Relaxed crystal structures

HfNiAs2 (P42/mmc), relaxed in r2SCAN+rVV10:
{"group": "P4_2/mmc", "cell": {"a": 3.613, "c": 10.355}, "sites": [["Hf", "2c", 0, 0.5, 0], ["Ni", "2e", 0, 0, 0.25], ["As", "4i", 0, 0.5, 0.3753]]}

HfNiAs2 (P4/nmm), relaxed in r2SCAN+rVV10:
{"group": "P4/nmm", "origin": 2, "cell": {"a": 3.785, "c": 8.816}, "sites": [["Hf", "2c", 0.25, 0.25, 0.2396], ["Ni", "2b", 0.75, 0.25, 0.5], ["As", "2a", 0.75, 0.25, 0], ["As", "2c", 0.25, 0.25, 0.6616]]}

HfNiAs2 (Pnma), relaxed in r2SCAN+rVV10:
{"group": "Pnma", "cell": {"a": 5.67, "b": 3.755, "c": 12.792}, "sites": [["Hf", "4c", 0.2347, 0.25, 0.1364], ["Ni", "4c", 0.4461, 0.25, 0.9427], ["As", "4c", -0.0202, 0.25, 0.7366], ["As", "4c", 0.299, 0.25, 0.4627]]}

HfFeAs2 (Pnma), no spin, relaxed in r2SCAN+rVV10:
{"group": "Pnma", "cell": {"a": 6.335, "b": 3.732, "c": 11.055}, "sites": [["Hf", "4c", 0.1895, 0.25, 0.1575], ["Fe", "4c", 0.423, 0.25, 0.9177], ["As", "4c", 0.102, 0.25, 0.7823], ["As", "4c", 0.2525, 0.25, 0.4763]]}

HfNiAs2 (P-3m1), relaxed in r2SCAN+rVV10:
{"group": "P-3m1", "cell": {"a": 3.585, "c": 5.954}, "sites": [["Hf", "1a", 0, 0, 0], ["Ni", "1b", 0, 0, 0.5], ["As", "2d", "1/3", "2/3", 0.2922]]}

HfNiAs2 (P63/mmc), relaxed in r2SCAN+rVV10:
{"group": "P6_3/mmc", "cell": {"a": 3.559, "c": 12.052}, "sites": [["Hf", "2b", 0, 0, 0.25], ["Ni", "2a", 0, 0, 0], ["As", "4f", "1/3", "2/3", 0.1014]]}

HfNiAs2 (P63/mmc), relaxed in r2SCAN+rVV10:
{"group": "P6_3/mmc", "cell": {"a": 3.683, "c": 22.665}, "sites": [["Hf", "4f", "1/3", "2/3", 0.0699], ["Ni", "4f", "1/3", "2/3", 0.1949], ["As", "2a", 0, 0, 0], ["As", "2b", 0, 0, 0.25], ["As", "4f", "2/3", "1/3", 0.1442]]}

HfNiAs2 (P-6m2), relaxed in r2SCAN+rVV10:
{"group": "P-6m2", "cell": {"a": 3.687, "c": 113.623}, "sites": [["As", "1e", "2/3", "1/3", 0], ["As", "2g", 0, 0, 0.0215], ["As", "2i", "2/3", "1/3", 0.043], ["As", "2g", 0, 0, 0.0645], ["As", "2i", "2/3", "1/3", 0.086], ["As", "2g", 0, 0, 0.1074], ["As", "2i", "2/3", "1/3", 0.129], ["As", "2g", 0, 0, 0.1505], ["As", "2i", "2/3", "1/3", 0.1718], ["As", "2g", 0, 0, 0.1932], ["As", "2i", "2/3", "1/3", 0.2144], ["Ni", "2h", "1/3", "2/3", 0.0107], ["Ni", "2h", "1/3", "2/3", 0.0322], ["Ni", "2h", "1/3", "2/3", 0.0537], ["Ni", "2h", "1/3", "2/3", 0.0752], ["Ni", "2h", "1/3", "2/3", 0.0967], ["Ni", "2h", "1/3", "2/3", 0.1182], ["Ni", "2h", "1/3", "2/3", 0.1397], ["Ni", "2h", "1/3", "2/3", 0.1612], ["Ni", "2h", "1/3", "2/3", 0.1829], ["Ni", "2h", "1/3", "2/3", 0.2046], ["Hf", "2h", "1/3", "2/3", 0.2293], ["As", "2g", 0, 0, 0.2431], ["Hf", "2i", "2/3", "1/3", 0.2568], ["As", "2h", "1/3", "2/3", 0.2718], ["Hf", "2i", "2/3", "1/3", 0.2869], ["As", "2g", 0, 0, 0.3003], ["Hf", "2h", "1/3", "2/3", 0.3137], ["As", "2i", "2/3", "1/3", 0.3288], ["Hf", "2h", "1/3", "2/3", 0.3439], ["As", "2g", 0, 0, 0.3574], ["Hf", "2i", "2/3", "1/3", 0.3708], ["As", "2h", "1/3", "2/3", 0.3859], ["Hf", "2i", "2/3", "1/3", 0.401], ["As", "2g", 0, 0, 0.4144], ["Hf", "2h", "1/3", "2/3", 0.4279], ["As", "2i", "2/3", "1/3", 0.4429], ["Hf", "2h", "1/3", "2/3", 0.458], ["As", "2g", 0, 0, 0.4715], ["Hf", "2i", "2/3", "1/3", 0.4849], ["As", "1d", "1/3", "2/3", 0.5]]}

HfNiAs2 (C2/m), relaxed in r2SCAN+rVV10:
{"group": "C2/m", "cell": {"a": 14.022, "b": 3.657, "c": 6.08, "beta": 115.83}, "sites": [["Hf", "4i", 0.134, 0, 0.1849], ["As", "4i", 0.5097, 0, 0.7994], ["Ni", "4i", 0.6862, 0, 0.8961], ["As", "4i", 0.1964, 0, 0.6716]]}

HfNiAs2 (Pnnm), relaxed in r2SCAN+rVV10:
{"group": "Pnnm", "cell": {"a": 5.858, "b": 12.86, "c": 3.758}, "sites": [["Hf", "4g", 0.9746, 0.1318, 0], ["As", "4g", 0.7185, 0.5018, 0], ["Ni", "4g", 0.7983, 0.3277, 0], ["As", "4g", 0.5159, 0.2008, 0]]}

HfNiAs2 (R-3m), relaxed in r2SCAN+rVV10:
{"group": "R-3m", "cell": {"a": 3.681, "c": 51.188}, "sites": [["Ni", "3a", 0, 0, 0], ["Ni", "6c", 0, 0, 0.0486], ["Hf", "6c", 0, 0, 0.1035], ["Hf", "3b", 0, 0, 0.5], ["As", "6c", 0, 0, 0.6903], ["As", "6c", 0, 0, 0.4042], ["As", "6c", 0, 0, 0.8019]]}

HfNiAs2 (R-3m), relaxed in r2SCAN+rVV10:
{"group": "R-3m", "cell": {"a": 3.674, "c": 68.43}, "sites": [["Ni", "3a", 0, 0, 0], ["Ni", "3b", 0, 0, 0.5], ["Ni", "6c", 0, 0, 0.4636], ["Hf", "6c", 0, 0, 0.0423], ["Hf", "6c", 0, 0, 0.4222], ["As", "6c", 0, 0, 0.351], ["As", "6c", 0, 0, 0.7323], ["As", "6c", 0, 0, 0.1136], ["As", "6c", 0, 0, 0.8156]]}

HfNiAs2 (P-6m2), relaxed in r2SCAN+rVV10:
{"group": "P-6m2", "cell": {"a": 3.649, "c": 11.638}, "sites": [["Hf", "2g", 0, 0, 0.1477], ["Ni", "2g", 0, 0, 0.3932], ["As", "1c", "1/3", "2/3", 0], ["As", "1d", "1/3", "2/3", 0.5], ["As", "2i", "2/3", "1/3", 0.2902]]}

HfNiAs2 (Pbam), relaxed in r2SCAN+rVV10:
{"group": "Pbam", "cell": {"a": 5.81, "b": 18.864, "c": 3.595}, "sites": [["Hf", "2a", 0, 0, 0], ["Hf", "4h", 0.0174, 0.304, 0.5], ["Ni", "2c", 0, 0.5, 0], ["Ni", "4h", 0.0249, 0.1359, 0.5], ["As", "4g", 0.14, 0.7922, 0], ["As", "4g", 0.2189, 0.6117, 0], ["As", "4h", 0.1993, 0.4419, 0.5]]}
